Relaxed point defects in PdSn3 (Cmce)

Each is one defect in a periodic cell, named by the atoms that it adds and removes. Nearby atoms may have rearranged, and its site needn't be the most stable one. Unless it was free, the lattice is the bulk crystal's, which may come from another functional.

One Sn vacancy (Pd16Sn47), relaxed in PBEsol:
63
Lattice="8.5719 -3.223 -6.4874 8.5719 -3.223 6.4874 8.5719 -16.1148 0" pbc="T T T"
Sn 11.455 -7.522 -5.397
Sn 8.577 -5.308 -5.419
Sn 14.248 -13.953 -4.322
Sn 11.448 -10.783 -4.32
Pd 15.665 -16.004 -3.171
Pd 18.621 -16.006 -3.172
Pd 7.128 -6.472 -3.249
Pd 10.019 -6.479 -3.249
Sn 8.589 -4.057 -2.401
Sn 14.341 -18.227 -2.182
Sn 19.987 -18.213 -2.164
Sn 11.463 -15.028 -2.18
Sn 17.139 -13.874 -2.169
Sn 8.544 -10.73 -2.175
Sn 14.21 -5.366 -2.175
Sn 14.246 -11.771 -2.132
Sn 11.435 -8.606 -2.136
Sn 17.147 -17.151 -1.121
Sn 14.241 -8.619 -1.125
Sn 8.569 -7.456 -1.051
Sn 5.756 -5.332 -1.123
Sn 11.402 -5.333 -1.131
Sn 2.946 -2.143 -1.146
Sn 14.224 -14.991 -1.044
Sn 20.051 -14.988 -1.049
Sn 8.555 -13.986 -0.983
Sn 11.432 -11.86 -1.039
Sn 17.159 -10.654 -1.01
Pd 10.053 -16.173 -0.113
Pd 15.653 -6.504 -0.119
Pd 18.614 -19.326 0.026
Pd 15.679 -12.869 0.02
Pd 18.599 -12.874 0.022
Pd 7.128 -9.702 0.023
Pd 10.011 -9.697 0.014
Pd 7.137 -3.217 0.019
Sn 17.119 -15.101 1.035
Sn 8.607 -5.394 1.018
Sn 14.23 -17.231 1.119
Sn 20.026 -17.2 1.113
Sn 8.569 -11.947 1.113
Sn 14.256 -10.753 1.108
Sn 5.696 -7.539 1.086
Sn 11.477 -7.548 1.076
Sn 23.026 -20.506 1.187
Sn 11.265 -14.067 1.196
Sn 20.136 -20.439 2.097
Sn 14.179 -14.007 2.122
Sn 14.317 -7.517 2.114
Sn 5.68 -4.334 2.127
Sn 2.817 -1.066 2.124
Sn 17.138 -18.296 2.191
Sn 17.137 -11.873 2.214
Sn 11.466 -10.737 2.16
Sn 8.587 -8.637 2.2
Pd 7.142 -6.449 3.227
Pd 10.055 -6.442 3.215
Pd 15.668 -16.126 3.26
Pd 18.567 -16.127 3.265
Sn 8.588 -4.268 4.245
Sn 14.271 -11.825 4.351
Sn 11.488 -8.556 4.362
Sn 14.244 -15.081 5.449
